Relaxed structures from a DFT study of interstitial H in amorphous In2O3

They can include metastable forms and reference structures, such as a clean host or a free molecule. Learned potentials proposed many of the starting structures, and made any amorphous part.

A periodic cell (72 In and 108 O atoms), relaxed in r2SCAN:
180
Lattice="13.4364 0 0 0 13.4364 0 0 0 13.4364" pbc="T T T"
O 12.624 11.984 0.051
O 1.951 3.775 0.244
O 11.105 4.068 0.226
O 12.344 1.684 0.379
O 8.41 2.129 0.4
In 7.305 9.68 0.352
O 2.681 11.325 0.395
O 6.378 7.663 0.47
In 2.272 9.131 0.522
O 0.19 9.37 0.547
In 6.845 3.554 0.616
O 11.05 7.045 0.583
O 1.852 7.071 0.816
In 13.279 3.83 1.011
O 8.044 5.35 1.054
O 9.351 13.028 1.086
In 13.157 7.216 1.313
O 10.708 10.475 1.294
O 5.551 10.697 1.274
In 10.316 5.359 1.643
O 6.633 0.437 1.736
In 3.73 3.904 1.72
In 10.047 8.555 1.773
In 12.752 10.71 1.937
O 4.513 5.844 1.993
In 2.424 12.475 2.068
O 8.078 10.351 2.192
O 0.989 0.397 2.338
O 5.805 3.277 2.336
In 6.545 6.501 2.26
In 12.394 0.924 2.406
In 8.655 1.219 2.359
O 3.326 1.934 2.42
O 12.515 5.52 2.494
O 3.063 8.865 2.473
In 6.696 12.022 2.641
O 12.008 8.647 2.666
O 13.339 2.846 2.845
O 10.585 1.821 2.922
O 1.999 4.685 2.887
O 8.646 7.522 2.913
In 9.868 11.677 2.872
In 2.795 6.62 2.955
In 4.82 9.698 3.036
O 11.914 12.354 3.059
O 4.227 12.653 3.11
In 5.197 1.403 3.182
O 9.761 4.769 3.444
O 0.926 7.65 3.411
O 0.96 11.188 3.376
In 1.681 1.944 3.657
O 5.888 8.051 3.678
O 8.436 12.904 3.683
O 7.936 2.249 4.041
In 0.195 4.627 4.111
In 7.792 9.185 4.098
O 6.888 5.621 4.172
In 1.736 9.422 4.158
O 9.757 9.993 4.17
O 6.253 10.777 4.245
In 12.477 7.693 4.459
In 10.248 3.115 4.578
In 8.942 6.221 4.749
O 3.619 10.189 4.838
O 5.982 0.254 4.923
O 0.274 0.916 4.947
O 4.769 2.734 4.948
In 6.777 3.708 5.025
In 13.178 12.367 5.024
O 3.438 6.248 5.089
In 4.638 12.03 5.143
O 1.633 3.329 5.337
In 8.012 0.588 5.427
O 10.819 6.916 5.418
In 5.602 6.775 5.483
O 12.84 9.594 5.507
O 12.1 3.783 5.567
O 0.04 6.163 5.572
O 11.201 12.275 5.713
O 7.894 7.885 5.759
In 10.884 10.251 5.831
O 8.824 4.332 5.879
O 9.808 1.608 6.041
In 3.508 4.22 6.056
O 1.876 8.726 6.156
O 3.539 13.361 6.364
In 0.006 2.343 6.482
O 5.591 4.87 6.485
In 5.087 1.323 6.618
In 1.593 6.737 6.843
O 6.973 2.337 6.898
In 3.852 9.38 6.862
O 8.396 12.679 6.942
In 11.674 5.658 6.974
O 5.134 11.098 7.063
O 0.294 11.977 7.089
O 4.993 7.753 7.211
In 10.472 13.418 7.291
In 0.652 9.968 7.395
In 9.041 2.974 7.507
O 9.88 10.002 7.544
O 12.232 1.175 7.733
In 8.825 8.245 7.69
O 4.135 2.793 7.769
O 2.618 5.23 7.824
In 6.984 11.588 7.993
O 10.497 6.97 8.192
O 2.643 10.493 8.247
In 3.615 12.348 8.216
O 0.978 2.822 8.293
In 5.996 3.911 8.323
O 10.724 4.121 8.282
O 13.335 6.107 8.26
O 7.77 6.58 8.315
O 5.501 13.312 8.607
O 1.965 7.955 8.687
O 7.091 9.501 8.682
O 12.748 9.393 8.838
O 9.7 1.395 8.872
In 13.279 13.141 8.915
O 2.026 0.095 9.032
O 8.033 3.996 9.079
In 6.141 7.525 9.061
O 11.091 12.325 9.113
In 2.759 2.118 9.169
In 9.38 5.657 9.322
In 0.804 4.537 9.41
In 10.936 10.248 9.371
O 5.167 5.447 9.514
In 3.276 6.391 9.53
In 11.508 2.536 9.587
In 0.116 7.669 9.823
O 8.011 11.909 9.791
O 4.377 8.157 10.037
O 9.433 8.966 10.132
O 5.916 2.704 10.195
In 2.846 9.559 10.231
In 9.442 13.32 10.275
O 12.833 1.156 10.422
In 5.73 0.566 10.58
O 12.6 4.058 10.576
O 1.481 6.116 10.648
O 2.732 3.627 10.681
In 7.731 10.04 10.696
O 3.697 11.461 10.697
O 0.374 12.08 10.847
O 3.702 1.084 10.882
In 7.984 2.971 10.898
O 6.913 7.398 11.088
In 2.3 12.908 11.119
O 10.041 2.995 11.205
O 1.099 9.083 11.207
O 7.778 0.89 11.298
In 4.952 4.298 11.342
O 12.136 7.244 11.251
O 9.654 6.045 11.412
O 11.261 10.244 11.62
In 10.437 8.193 11.821
In 11.655 5.286 11.933
O 10.596 0.141 12.023
O 3.953 6.044 12.01
O 6.146 9.869 12.011
O 7.012 4.434 12.127
In 5.127 7.831 12.131
In 13.292 10.445 12.088
In 12.963 0.304 12.297
In 2.826 2.319 12.449
O 5.661 12.943 12.419
O 3.618 9.211 12.454
In 7.908 6.44 12.644
O 8.383 11.305 12.582
O 1.606 0.662 12.667
In 1.96 5.695 12.659
In 4.59 11.164 12.742
In 10.403 2.132 13.063
In 10.419 11.716 13.069
O 4.657 3.205 13.179
O 13.348 5.531 13.214
In 7.584 13.293 13.189
O 8.928 8.401 13.251
